Relaxed structures from a DFT study of AlMe2(OiPr) adsorbed on bare cubic TaN(100), distorted

They can include metastable forms and reference structures, such as a clean host or a free molecule. Learned potentials proposed many of the starting structures, and made any amorphous part.

A slab (1 Al, 5 C, 13 H, 48 N, 1 O and 48 Ta atoms), relaxed in r2SCAN+rVV10 with the first 32 atoms held:
116
Lattice="12.4087 0 0 0 12.4087 0 0 0 29" pbc="T T F"
N 0 0 5
N 3.102 0 5
N 6.204 0 5
N 9.306 0 5
Ta 1.551 1.551 5
Ta 4.653 1.551 5
Ta 7.755 1.551 5
Ta 10.858 1.551 5
N 0 3.102 5
N 3.102 3.102 5
N 6.204 3.102 5
N 9.306 3.102 5
Ta 1.551 4.653 5
Ta 4.653 4.653 5
Ta 7.755 4.653 5
Ta 10.858 4.653 5
N 0 6.204 5
N 3.102 6.204 5
N 6.204 6.204 5
N 9.306 6.204 5
Ta 1.551 7.755 5
Ta 4.653 7.755 5
Ta 7.755 7.755 5
Ta 10.858 7.755 5
N 0 9.306 5
N 3.102 9.306 5
N 6.204 9.306 5
N 9.306 9.306 5
Ta 1.551 10.858 5
Ta 4.653 10.858 5
Ta 7.755 10.858 5
Ta 10.858 10.858 5
N 4.602 1.368 7.102
N 10.836 1.387 7.144
N 1.594 1.744 7.099
N 7.768 1.72 7.136
Ta 9.447 3.124 7.11
N 1.59 4.469 7.098
N 4.61 4.837 7.103
N 10.87 4.828 7.144
Ta 9.175 6.189 7.114
N 4.608 7.569 7.1
N 10.853 7.584 7.144
N 1.6 7.946 7.097
N 7.774 7.915 7.141
Ta 9.455 9.303 7.107
N 1.598 10.67 7.098
N 7.763 10.685 7.136
N 4.606 11.042 7.097
N 10.846 11.032 7.145
Ta 9.159 12.404 7.115
Ta 0.143 0.004 7.193
Ta 2.891 0.006 7.166
Ta 3.321 3.105 7.162
Ta 6.047 3.091 7.211
Ta 12.319 3.103 7.235
N 7.755 4.482 7.15
Ta 0.157 6.21 7.201
Ta 2.89 6.205 7.159
Ta 6.294 6.199 7.235
Ta 3.329 9.307 7.167
Ta 6.051 9.312 7.193
Ta 12.324 9.31 7.229
Ta 6.251 12.404 7.25
Ta 7.65 1.445 9.232
Ta 1.412 1.62 9.215
Ta 10.973 1.663 9.239
Ta 10.973 4.545 9.239
Ta 1.427 4.597 9.218
Ta 4.78 4.75 9.224
Ta 7.63 4.764 9.249
Ta 7.636 7.631 9.239
Ta 4.784 7.658 9.218
Ta 1.428 7.82 9.217
Ta 10.98 7.87 9.238
Ta 10.975 10.748 9.239
Ta 1.416 10.796 9.215
Ta 7.641 10.964 9.235
N 3.034 0.008 9.338
Ta 4.778 1.455 9.326
N 3.115 3.108 9.311
N 9.306 3.1 9.346
N 3.127 9.311 9.321
N 9.312 9.307 9.34
Ta 4.755 10.938 9.341
N 9.312 12.407 9.348
N 3.067 6.208 9.378
N 9.305 6.201 9.356
N 6.25 3.114 9.54
N 6.261 9.288 9.517
N 12.363 0.003 9.554
N 12.369 6.209 9.56
N 0.025 3.11 9.89
N 6.195 6.205 9.944
N 0.03 9.307 9.898
N 6.378 0.007 10.167
H 3.847 2.335 11.245
O 4.612 10.979 11.472
H 3.248 9.482 11.694
Al 5.619 0.033 11.873
C 4.484 1.707 11.882
C 3.881 10.091 12.346
H 5.13 2.421 12.407
H 5.496 8.663 12.377
H 3.753 1.323 12.609
H 2.325 11.547 12.694
C 4.85 9.189 13.084
C 2.996 10.905 13.269
H 7.34 11.455 13.505
C 6.686 12.332 13.503
H 7.335 0.8 13.592
H 4.303 8.447 13.669
H 5.482 9.766 13.762
H 2.387 10.242 13.888
H 3.595 11.53 13.937
H 6.092 12.291 14.422

A slab (1 Al, 5 C, 13 H, 48 N, 1 O and 48 Ta atoms), relaxed in r2SCAN+rVV10 with the first 32 atoms held:
116
Lattice="12.4087 0 0 0 12.4087 0 0 0 29" pbc="T T F"
N 0 0 5
N 3.102 0 5
N 6.204 0 5
N 9.306 0 5
Ta 1.551 1.551 5
Ta 4.653 1.551 5
Ta 7.755 1.551 5
Ta 10.858 1.551 5
N 0 3.102 5
N 3.102 3.102 5
N 6.204 3.102 5
N 9.306 3.102 5
Ta 1.551 4.653 5
Ta 4.653 4.653 5
Ta 7.755 4.653 5
Ta 10.858 4.653 5
N 0 6.204 5
N 3.102 6.204 5
N 6.204 6.204 5
N 9.306 6.204 5
Ta 1.551 7.755 5
Ta 4.653 7.755 5
Ta 7.755 7.755 5
Ta 10.858 7.755 5
N 0 9.306 5
N 3.102 9.306 5
N 6.204 9.306 5
N 9.306 9.306 5
Ta 1.551 10.858 5
Ta 4.653 10.858 5
Ta 7.755 10.858 5
Ta 10.858 10.858 5
N 4.649 1.364 7.138
N 10.846 1.362 7.144
N 1.597 1.72 7.1
N 7.798 1.724 7.102
Ta 3.291 3.096 7.133
Ta 9.497 3.096 7.125
N 1.603 4.481 7.098
N 7.803 4.476 7.102
N 4.633 4.839 7.139
N 10.836 4.84 7.137
N 4.636 7.569 7.137
N 10.841 7.572 7.13
N 1.6 7.923 7.093
N 7.809 7.928 7.104
Ta 3.285 9.314 7.128
Ta 9.502 9.31 7.141
N 1.602 10.7 7.098
N 7.81 10.685 7.105
N 4.642 11.046 7.139
N 10.85 11.043 7.132
Ta 2.926 0.004 7.167
Ta 6.347 -0.001 7.201
Ta 9.129 0.004 7.157
Ta 6.121 3.103 7.213
Ta 12.33 3.1 7.21
Ta 0.143 6.213 7.203
Ta 2.914 6.207 7.171
Ta 6.338 6.203 7.196
Ta 9.121 6.201 7.155
Ta 6.135 9.307 7.208
Ta 12.378 9.306 7.235
Ta 0.148 12.401 7.229
Ta 1.441 1.633 9.22
Ta 7.657 1.618 9.216
Ta 10.995 1.649 9.247
Ta 4.791 1.655 9.24
Ta 10.99 4.544 9.238
Ta 1.437 4.57 9.213
Ta 4.798 4.551 9.241
Ta 7.656 4.591 9.213
Ta 7.657 7.833 9.22
Ta 10.976 7.847 9.234
Ta 4.811 7.866 9.239
Ta 4.82 10.757 9.24
Ta 7.66 10.779 9.22
Ta 10.965 10.768 9.235
N 3.108 0.008 9.278
N 3.093 6.212 9.283
N 9.297 6.206 9.307
Ta 1.464 7.82 9.334
Ta 1.446 10.78 9.328
N 9.303 12.405 9.312
N 3.132 3.108 9.412
N 9.334 3.101 9.41
N 3.17 9.317 9.365
N 9.32 9.304 9.424
N 12.36 6.188 9.533
N 6.194 0.005 9.562
N 12.368 0.013 9.562
N 6.187 6.205 9.561
N 0.021 3.103 9.936
N 6.239 3.103 9.905
N 6.239 9.307 9.938
N 12.237 9.316 10.162
H 2.398 11.642 11.232
O 1.606 7.872 11.463
H 2.97 6.374 11.675
Al 0.604 9.34 11.858
C 1.751 11.011 11.859
H 0.717 5.531 12.307
C 2.326 6.968 12.331
H 1.115 11.723 12.397
H 2.479 10.606 12.578
H 3.871 8.421 12.734
C 1.346 6.049 13.035
C 3.193 7.764 13.285
H 11.297 8.374 13.504
C 11.962 9.243 13.5
H 1.885 5.301 13.619
H 11.323 10.127 13.596
H 0.697 6.613 13.708
H 3.795 7.092 13.898
H 2.579 8.372 13.957
H 0.153 9.193 14.414

A slab (1 Al, 5 C, 13 H, 48 N, 1 O and 48 Ta atoms), relaxed in r2SCAN+rVV10 with the first 32 atoms held:
116
Lattice="12.4087 0 0 0 12.4087 0 0 0 29" pbc="T T F"
N 0 0 5
N 3.102 0 5
N 6.204 0 5
N 9.306 0 5
Ta 1.551 1.551 5
Ta 4.653 1.551 5
Ta 7.755 1.551 5
Ta 10.858 1.551 5
N 0 3.102 5
N 3.102 3.102 5
N 6.204 3.102 5
N 9.306 3.102 5
Ta 1.551 4.653 5
Ta 4.653 4.653 5
Ta 7.755 4.653 5
Ta 10.858 4.653 5
N 0 6.204 5
N 3.102 6.204 5
N 6.204 6.204 5
N 9.306 6.204 5
Ta 1.551 7.755 5
Ta 4.653 7.755 5
Ta 7.755 7.755 5
Ta 10.858 7.755 5
N 0 9.306 5
N 3.102 9.306 5
N 6.204 9.306 5
N 9.306 9.306 5
Ta 1.551 10.858 5
Ta 4.653 10.858 5
Ta 7.755 10.858 5
Ta 10.858 10.858 5
Ta 9.155 0.025 7.128
N 4.613 1.366 7.097
N 10.863 1.371 7.141
N 1.597 1.739 7.095
N 7.747 1.72 7.149
Ta 9.451 3.084 7.106
N 1.613 4.46 7.096
N 7.794 4.512 7.13
N 4.61 4.841 7.098
N 10.836 4.821 7.148
Ta 9.187 6.256 7.116
N 4.622 7.569 7.105
N 10.9 7.581 7.142
N 1.581 7.935 7.1
Ta 9.449 9.266 7.111
N 1.604 10.665 7.108
N 7.786 10.694 7.128
N 4.582 11.038 7.094
N 10.827 11.016 7.146
Ta 2.887 -0.001 7.162
Ta 6.269 0.024 7.246
Ta 3.334 3.099 7.168
Ta 6.059 3.096 7.195
Ta 12.326 3.105 7.223
Ta 0.161 6.191 7.203
Ta 2.898 6.206 7.162
Ta 6.296 6.219 7.236
N 7.737 7.941 7.152
Ta 3.309 9.281 7.153
Ta 6.056 9.32 7.188
Ta 12.322 9.31 7.24
Ta 0.147 12.398 7.194
Ta 1.424 1.62 9.212
Ta 10.994 1.666 9.234
Ta 10.995 4.541 9.241
Ta 1.433 4.585 9.217
Ta 4.782 4.769 9.216
Ta 7.637 4.806 9.23
Ta 4.773 7.685 9.227
Ta 7.63 7.659 9.248
Ta 1.44 7.817 9.22
Ta 10.974 7.864 9.239
Ta 10.977 10.744 9.242
Ta 1.428 10.779 9.225
Ta 4.762 10.935 9.217
Ta 7.639 10.949 9.223
Ta 7.621 1.436 9.336
Ta 4.762 1.47 9.34
N 3.136 3.102 9.321
N 9.328 3.108 9.311
N 9.306 9.31 9.347
N 9.306 12.401 9.345
N 3.066 6.205 9.385
N 9.313 6.216 9.356
N 3.138 9.319 9.351
N 3.06 12.398 9.356
N 6.255 3.154 9.473
N 12.377 6.203 9.558
N 6.229 9.3 9.551
N 12.372 12.401 9.55
N 0.036 3.103 9.913
N 6.19 6.217 9.934
N 0.026 9.298 9.896
N 6.211 12.224 10.158
H 8.532 2.336 11.271
O 4.752 1.542 11.478
H 3.318 2.974 11.698
Al 6.227 0.549 11.872
C 7.917 1.67 11.893
H 2.373 0.754 12.285
C 3.879 2.295 12.347
H 8.637 1.005 12.384
H 7.546 2.373 12.653
H 5.39 3.774 12.781
C 2.913 1.347 13.029
C 4.705 3.115 13.319
H 5.232 11.222 13.481
C 6.112 11.872 13.49
H 2.183 1.906 13.618
H 6.985 11.216 13.572
H 3.445 0.66 13.692
H 4.052 3.733 13.938
H 5.284 2.469 13.985
H 6.072 0.046 14.416

A slab (1 Al, 5 C, 13 H, 48 N, 1 O and 48 Ta atoms), relaxed in r2SCAN+rVV10 with the first 32 atoms held:
116
Lattice="12.4087 0 0 0 12.4087 0 0 0 29" pbc="T T F"
N 0 0 5
N 3.102 0 5
N 6.204 0 5
N 9.306 0 5
Ta 1.551 1.551 5
Ta 4.653 1.551 5
Ta 7.755 1.551 5
Ta 10.858 1.551 5
N 0 3.102 5
N 3.102 3.102 5
N 6.204 3.102 5
N 9.306 3.102 5
Ta 1.551 4.653 5
Ta 4.653 4.653 5
Ta 7.755 4.653 5
Ta 10.858 4.653 5
N 0 6.204 5
N 3.102 6.204 5
N 6.204 6.204 5
N 9.306 6.204 5
Ta 1.551 7.755 5
Ta 4.653 7.755 5
Ta 7.755 7.755 5
Ta 10.858 7.755 5
N 0 9.306 5
N 3.102 9.306 5
N 6.204 9.306 5
N 9.306 9.306 5
Ta 1.551 10.858 5
Ta 4.653 10.858 5
Ta 7.755 10.858 5
Ta 10.858 10.858 5
N 4.602 1.376 7.092
N 10.807 1.376 7.102
N 1.57 1.736 7.134
N 7.772 1.737 7.137
N 1.565 4.466 7.132
N 7.765 4.468 7.131
N 4.607 4.819 7.095
N 10.803 4.824 7.104
Ta 2.923 6.209 7.132
Ta 9.111 6.203 7.143
N 4.604 7.597 7.097
N 10.801 7.581 7.105
N 1.564 7.942 7.141
N 7.765 7.941 7.126
N 1.556 10.67 7.142
N 7.772 10.666 7.141
N 4.605 11.027 7.102
N 10.81 11.028 7.101
Ta 2.911 12.403 7.13
Ta 9.114 12.405 7.126
Ta 0.079 -0.001 7.211
Ta 3.289 3.105 7.168
Ta 6.059 3.11 7.217
Ta 9.488 3.099 7.157
Ta 12.27 3.101 7.195
Ta 0.067 6.206 7.205
Ta 6.236 6.202 7.235
Ta 3.279 9.309 7.169
Ta 6.057 9.3 7.226
Ta 9.488 9.308 7.157
Ta 12.268 9.304 7.198
Ta 6.282 12.405 7.209
Ta 1.399 1.439 9.236
Ta 7.624 1.443 9.241
Ta 4.766 1.488 9.213
Ta 10.956 1.479 9.214
Ta 7.642 4.747 9.236
Ta 10.961 4.735 9.221
Ta 1.4 4.764 9.23
Ta 1.383 7.652 9.242
Ta 7.653 7.673 9.229
Ta 10.955 7.672 9.222
Ta 4.765 10.947 9.221
Ta 10.957 10.928 9.216
Ta 1.407 10.96 9.243
Ta 7.617 10.957 9.245
N 3.104 3.112 9.281
N 9.317 3.104 9.305
Ta 4.735 4.708 9.339
Ta 4.76 7.681 9.322
N 3.097 9.315 9.277
N 9.31 9.303 9.31
N 3.07 0.004 9.404
N 3.037 6.215 9.37
N 9.295 6.203 9.427
N 9.278 12.406 9.413
N 6.263 3.09 9.541
N 0.015 3.099 9.55
N 0.009 9.309 9.561
N 6.244 9.322 9.561
N 6.186 0.003 9.936
N 12.374 -0.001 9.921
N 12.375 6.205 9.946
N 6.386 6.221 10.157
H 3.811 8.541 11.231
O 4.623 4.773 11.489
H 3.884 2.064 11.556
H 2.054 3.718 11.661
Al 5.619 6.255 11.848
C 4.447 7.905 11.864
H 5.482 2.414 12.288
C 4.404 2.524 12.409
H 5.066 8.615 12.425
C 4.011 3.985 12.527
C 2.508 4.189 12.54
H 2.253 5.251 12.547
H 3.709 7.483 12.563
H 4.092 1.972 13.298
H 2.064 3.722 13.422
H 4.424 4.367 13.471
C 6.611 6.107 13.523
H 7.11 5.137 13.621
H 7.395 6.869 13.575
H 5.99 6.241 14.415

The free adsorbate (1 Al, 5 C, 13 H and 1 O atoms), relaxed in r2SCAN+rVV10:
20
pbc="F F F"
Al 0.437 1.221 -0.36
C 1.722 0.97 1.086
H 2.178 1.91 1.405
H 2.537 0.311 0.771
H 1.274 0.503 1.967
C 0.321 2.855 -1.403
H 1.281 3.103 -1.866
H 0.061 3.711 -0.773
H -0.425 2.79 -2.197
C -1.816 -1.238 0.901
C -1.009 -1.303 -0.387
C 0.214 -2.195 -0.241
O -0.649 -0.002 -0.8
H -2.174 -2.228 1.19
H -2.677 -0.581 0.777
H -1.196 -0.849 1.714
H -1.65 -1.719 -1.176
H 0.79 -2.206 -1.168
H 0.858 -1.831 0.564
H -0.076 -3.221 -0.007

A slab (1 Al, 5 C, 13 H, 48 N, 1 O and 48 Ta atoms), relaxed in rev-vdW-DF2 with the first 32 atoms held:
116
Lattice="12.4534 0 0 0 12.4534 0 0 0 29.1044" pbc="T T F"
N 0 0 5.018
N 3.113 0 5.018
N 6.226 0 5.018
N 9.339 0 5.018
Ta 1.557 1.557 5.018
Ta 4.67 1.557 5.018
Ta 7.783 1.557 5.018
Ta 10.897 1.557 5.018
N 0 3.113 5.018
N 3.113 3.113 5.018
N 6.226 3.113 5.018
N 9.339 3.113 5.018
Ta 1.557 4.67 5.018
Ta 4.67 4.67 5.018
Ta 7.783 4.67 5.018
Ta 10.897 4.67 5.018
N 0 6.226 5.018
N 3.113 6.226 5.018
N 6.226 6.226 5.018
N 9.339 6.226 5.018
Ta 1.557 7.783 5.018
Ta 4.67 7.783 5.018
Ta 7.783 7.783 5.018
Ta 10.897 7.783 5.018
N 0 9.339 5.018
N 3.113 9.339 5.018
N 6.226 9.339 5.018
N 9.339 9.339 5.018
Ta 1.557 10.897 5.018
Ta 4.67 10.897 5.018
Ta 7.783 10.897 5.018
Ta 10.897 10.897 5.018
N 4.634 1.397 7.13
N 4.651 4.838 7.143
N 4.648 7.614 7.139
N 4.637 11.062 7.124
Ta 0.108 0 7.244
Ta 2.951 0.003 7.183
Ta 9.177 0.001 7.169
N 10.873 1.385 7.154
N 1.579 1.739 7.155
N 7.796 1.73 7.16
Ta 3.298 3.117 7.184
Ta 6.091 3.101 7.249
Ta 9.494 3.121 7.165
Ta 12.34 3.112 7.248
N 1.572 4.492 7.156
N 7.793 4.497 7.171
N 10.89 4.84 7.152
Ta 0.121 6.228 7.249
Ta 2.95 6.224 7.178
Ta 9.19 6.223 7.161
N 10.886 7.612 7.152
N 1.58 7.963 7.157
N 7.798 7.954 7.164
Ta 3.304 9.342 7.189
Ta 9.497 9.335 7.163
Ta 12.343 9.34 7.247
Ta 6.093 9.353 7.231
N 1.579 10.714 7.154
N 7.797 10.725 7.16
N 10.875 11.068 7.154
Ta 6.272 -0.001 7.255
Ta 6.327 6.224 7.253
Ta 1.433 1.508 9.265
Ta 7.693 1.469 9.272
Ta 10.966 1.579 9.26
N 3.119 3.119 9.337
Ta 10.975 4.648 9.26
Ta 1.461 4.729 9.271
Ta 4.765 4.741 9.263
Ta 7.679 4.757 9.286
Ta 1.457 7.727 9.273
Ta 4.768 7.714 9.255
Ta 7.686 7.684 9.277
Ta 10.978 7.81 9.258
N 3.13 9.344 9.35
Ta 10.969 10.873 9.26
Ta 1.444 10.958 9.265
Ta 7.683 10.99 9.275
N 3.054 0.011 9.43
Ta 4.768 1.484 9.367
N 9.342 3.114 9.393
N 9.339 6.224 9.442
N 9.345 9.339 9.388
Ta 4.748 10.956 9.376
N 9.345 12.452 9.442
N 3.087 6.23 9.475
N 6.261 3.127 9.581
N 6.271 9.323 9.553
N 12.397 0.001 9.728
N 0.029 3.119 9.666
N 12.408 6.228 9.731
N 0.035 9.341 9.665
N 6.212 6.228 9.873
N 6.39 0.009 10.168
H 3.84 2.356 11.286
O 4.643 11.012 11.518
H 3.298 9.486 11.76
Al 5.655 0.043 11.897
C 4.49 1.715 11.913
H 5.587 8.679 12.37
C 3.947 10.098 12.408
H 5.134 2.429 12.456
H 3.755 1.301 12.631
H 2.37 11.53 12.823
C 4.952 9.194 13.107
C 3.074 10.886 13.372
H 7.413 11.537 13.526
C 6.75 12.417 13.521
H 7.399 0.854 13.586
H 4.424 8.431 13.7
H 5.602 9.769 13.782
H 2.489 10.197 14
H 3.684 11.515 14.041
H 6.158 12.387 14.451

A slab (1 Al, 5 C, 13 H, 48 N, 1 O and 48 Ta atoms), relaxed in vdW-DF2 with the first 32 atoms held:
116
Lattice="12.7711 0 0 0 12.7711 0 0 0 29.8468" pbc="T T F"
N 0 0 5.146
N 3.193 0 5.146
N 6.385 0 5.146
N 9.578 0 5.146
Ta 1.596 1.596 5.146
Ta 4.789 1.596 5.146
Ta 7.981 1.596 5.146
Ta 11.175 1.596 5.146
N 0 3.193 5.146
N 3.193 3.193 5.146
N 6.385 3.193 5.146
N 9.578 3.193 5.146
Ta 1.596 4.789 5.146
Ta 4.789 4.789 5.146
Ta 7.981 4.789 5.146
Ta 11.175 4.789 5.146
N 0 6.385 5.146
N 3.193 6.385 5.146
N 6.385 6.385 5.146
N 9.578 6.385 5.146
Ta 1.596 7.981 5.146
Ta 4.789 7.981 5.146
Ta 7.981 7.981 5.146
Ta 11.175 7.981 5.146
N 0 9.578 5.146
N 3.193 9.578 5.146
N 6.385 9.578 5.146
N 9.578 9.578 5.146
Ta 1.596 11.175 5.146
Ta 4.789 11.175 5.146
Ta 7.981 11.175 5.146
Ta 11.175 11.175 5.146
N 4.73 1.383 7.316
N 8.034 1.704 7.345
N 1.658 1.802 7.321
Ta 9.652 3.343 7.329
N 1.646 4.623 7.327
N 4.739 4.955 7.331
Ta 9.515 6.242 7.335
N 4.731 7.786 7.319
N 1.663 8.196 7.319
Ta 9.669 9.684 7.322
N 1.643 11.011 7.322
N 4.74 11.349 7.315
Ta 9.494 12.652 7.329
Ta 0.174 0.035 7.404
Ta 2.952 0.017 7.384
N 11.112 1.506 7.354
Ta 3.434 3.182 7.381
Ta 6.2 3.156 7.424
N 7.883 4.631 7.389
N 11.289 4.95 7.371
Ta 0.192 6.421 7.407
Ta 2.955 6.402 7.379
N 11.13 7.868 7.356
N 8.039 8.065 7.352
Ta 3.442 9.576 7.391
Ta 6.204 9.559 7.412
N 7.909 11.004 7.389
N 11.25 11.344 7.382
Ta 12.725 3.203 7.508
Ta 6.436 6.364 7.512
Ta 12.716 9.594 7.502
Ta 6.407 12.737 7.519
Ta 7.86 1.452 9.519
Ta 1.426 1.721 9.542
Ta 11.307 1.754 9.54
Ta 1.444 4.694 9.549
Ta 4.955 7.835 9.538
Ta 7.854 7.819 9.536
Ta 1.441 8.107 9.543
Ta 11.317 8.132 9.539
Ta 1.422 11.085 9.539
N 3.149 0.002 9.569
Ta 4.929 1.479 9.576
N 3.189 3.194 9.566
N 9.594 3.187 9.596
Ta 11.306 4.66 9.561
Ta 4.938 4.897 9.551
Ta 7.839 4.917 9.579
N 3.186 6.387 9.594
N 9.565 6.375 9.606
N 3.192 9.6 9.573
N 9.605 9.57 9.591
Ta 11.301 11.036 9.568
Ta 7.827 11.299 9.559
N 9.551 12.761 9.596
Ta 4.891 11.259 9.668
N 12.716 0.02 9.787
N 6.436 3.188 9.798
N 12.739 6.402 9.796
N 6.451 9.539 9.782
N 0.01 3.208 10.285
N 6.379 6.375 10.307
N 0.013 9.587 10.287
N 6.545 0.04 10.526
H 4.082 2.216 11.688
O 4.782 11.312 11.842
H 3.427 9.775 12.069
Al 5.834 0.021 12.298
C 4.68 1.684 12.443
C 4.043 10.384 12.732
H 5.689 8.964 12.771
H 5.305 2.463 12.896
H 2.459 11.83 13.091
H 3.92 1.395 13.181
C 5.028 9.474 13.476
C 3.126 11.182 13.665
H 7.638 11.62 13.747
C 7.026 12.524 13.847
H 7.719 0.597 13.945
H 4.475 8.715 14.035
H 5.642 10.04 14.179
H 2.512 10.496 14.254
H 3.702 11.8 14.36
H 6.49 12.446 14.8

A slab (48 N and 48 Ta atoms), relaxed in vdW-DF2 with the first 32 atoms held:
96
Lattice="12.7711 0 0 0 12.7711 0 0 0 29.8468" pbc="T T F"
N 0 0 5.146
N 3.193 0 5.146
N 6.385 0 5.146
N 9.578 0 5.146
Ta 1.596 1.596 5.146
Ta 4.789 1.596 5.146
Ta 7.981 1.596 5.146
Ta 11.175 1.596 5.146
N 0 3.193 5.146
N 3.193 3.193 5.146
N 6.385 3.193 5.146
N 9.578 3.193 5.146
Ta 1.596 4.789 5.146
Ta 4.789 4.789 5.146
Ta 7.981 4.789 5.146
Ta 11.175 4.789 5.146
N 0 6.385 5.146
N 3.193 6.385 5.146
N 6.385 6.385 5.146
N 9.578 6.385 5.146
Ta 1.596 7.981 5.146
Ta 4.789 7.981 5.146
Ta 7.981 7.981 5.146
Ta 11.175 7.981 5.146
N 0 9.578 5.146
N 3.193 9.578 5.146
N 6.385 9.578 5.146
N 9.578 9.578 5.146
Ta 1.596 11.175 5.146
Ta 4.789 11.175 5.146
Ta 7.981 11.175 5.146
Ta 11.175 11.175 5.146
Ta 9.447 0 7.324
N 4.731 1.405 7.321
N 1.654 1.788 7.321
Ta 9.71 3.193 7.324
N 1.654 4.597 7.321
N 4.731 4.981 7.321
Ta 9.447 6.385 7.324
N 4.731 7.79 7.321
N 1.654 8.174 7.321
Ta 9.71 9.578 7.324
N 1.654 10.983 7.32
N 4.731 11.367 7.32
Ta 0.16 0 7.408
Ta 2.95 0 7.377
N 11.162 1.429 7.382
N 7.994 1.765 7.383
Ta 3.435 3.193 7.377
Ta 6.225 3.193 7.408
N 7.993 4.621 7.382
N 11.163 4.957 7.383
Ta 0.16 6.386 7.409
Ta 2.95 6.385 7.377
N 11.162 7.814 7.383
N 7.994 8.15 7.382
Ta 3.435 9.579 7.377
Ta 6.225 9.578 7.408
N 7.994 11.007 7.382
N 11.163 11.343 7.382
Ta 6.46 0 7.483
Ta 12.697 3.193 7.483
Ta 6.459 6.386 7.483
Ta 12.697 9.578 7.483
Ta 4.932 1.489 9.532
Ta 1.453 1.704 9.532
Ta 1.453 4.681 9.532
Ta 4.932 4.897 9.532
Ta 4.932 7.874 9.532
Ta 1.453 8.09 9.532
Ta 1.453 11.067 9.532
Ta 4.932 11.282 9.532
N 3.175 0 9.593
N 9.529 0 9.601
Ta 7.832 1.452 9.558
Ta 11.324 1.742 9.558
N 3.21 3.193 9.593
N 9.626 3.193 9.601
Ta 11.324 4.644 9.558
Ta 7.832 4.934 9.558
N 3.175 6.386 9.593
N 9.53 6.386 9.601
Ta 7.832 7.837 9.558
Ta 11.324 8.127 9.558
N 3.21 9.578 9.594
N 9.626 9.578 9.601
Ta 11.324 11.03 9.558
Ta 7.832 11.319 9.558
N 12.735 0 9.799
N 6.421 3.193 9.8
N 12.735 6.386 9.8
N 6.421 9.578 9.8
N 6.358 0 10.277
N 0.026 3.193 10.278
N 6.359 6.386 10.278
N 0.026 9.578 10.278

A slab (48 N and 48 Ta atoms), relaxed in rev-vdW-DF2 with the first 32 atoms held:
96
Lattice="12.4534 0 0 0 12.4534 0 0 0 29.1044" pbc="T T F"
N 0 0 5.018
N 3.113 0 5.018
N 6.226 0 5.018
N 9.339 0 5.018
Ta 1.557 1.557 5.018
Ta 4.67 1.557 5.018
Ta 7.783 1.557 5.018
Ta 10.897 1.557 5.018
N 0 3.113 5.018
N 3.113 3.113 5.018
N 6.226 3.113 5.018
N 9.339 3.113 5.018
Ta 1.557 4.67 5.018
Ta 4.67 4.67 5.018
Ta 7.783 4.67 5.018
Ta 10.897 4.67 5.018
N 0 6.226 5.018
N 3.113 6.226 5.018
N 6.226 6.226 5.018
N 9.339 6.226 5.018
Ta 1.557 7.783 5.018
Ta 4.67 7.783 5.018
Ta 7.783 7.783 5.018
Ta 10.897 7.783 5.018
N 0 9.339 5.018
N 3.113 9.339 5.018
N 6.226 9.339 5.018
N 9.339 9.339 5.018
Ta 1.557 10.897 5.018
Ta 4.67 10.897 5.018
Ta 7.783 10.897 5.018
Ta 10.897 10.897 5.018
Ta 0.128 0 7.242
Ta 2.933 0 7.175
Ta 9.191 0 7.163
N 4.648 1.375 7.152
N 10.886 1.385 7.163
N 1.579 1.737 7.151
N 7.794 1.727 7.163
Ta 3.292 3.113 7.175
Ta 6.1 3.113 7.245
Ta 9.49 3.113 7.162
N 1.579 4.49 7.151
N 7.795 4.499 7.163
N 10.886 4.841 7.163
N 4.648 4.851 7.151
Ta 0.128 6.226 7.243
Ta 2.933 6.227 7.175
Ta 9.191 6.227 7.163
N 4.648 7.602 7.151
N 10.886 7.612 7.163
N 1.579 7.963 7.151
N 7.794 7.954 7.162
Ta 3.291 9.339 7.175
Ta 6.1 9.34 7.244
Ta 9.49 9.34 7.162
N 1.579 10.716 7.151
N 7.794 10.726 7.163
N 4.647 11.077 7.152
N 10.886 11.067 7.163
Ta 6.333 0 7.26
Ta 12.348 3.113 7.259
Ta 6.334 6.226 7.26
Ta 12.348 9.34 7.259
Ta 7.693 1.488 9.271
Ta 1.474 1.562 9.264
Ta 4.754 1.561 9.265
Ta 10.991 1.63 9.273
Ta 10.99 4.596 9.273
Ta 1.473 4.665 9.264
Ta 4.753 4.664 9.265
Ta 7.693 4.739 9.271
Ta 7.693 7.714 9.271
Ta 1.473 7.788 9.264
Ta 4.753 7.789 9.265
Ta 10.99 7.857 9.273
Ta 10.99 10.823 9.273
Ta 1.474 10.891 9.264
Ta 4.754 10.893 9.265
Ta 7.693 10.965 9.271
N 3.089 0 9.427
N 9.34 0 9.414
N 3.139 3.113 9.435
N 9.341 3.113 9.417
N 3.088 6.227 9.425
N 9.339 6.227 9.414
N 3.138 9.34 9.436
N 9.341 9.34 9.417
N 12.422 0 9.63
N 6.262 3.113 9.641
N 12.421 6.226 9.63
N 6.262 9.34 9.641
N 6.185 0 9.743
N 6.183 6.227 9.741
N 0.041 3.113 9.759
N 0.041 9.34 9.759
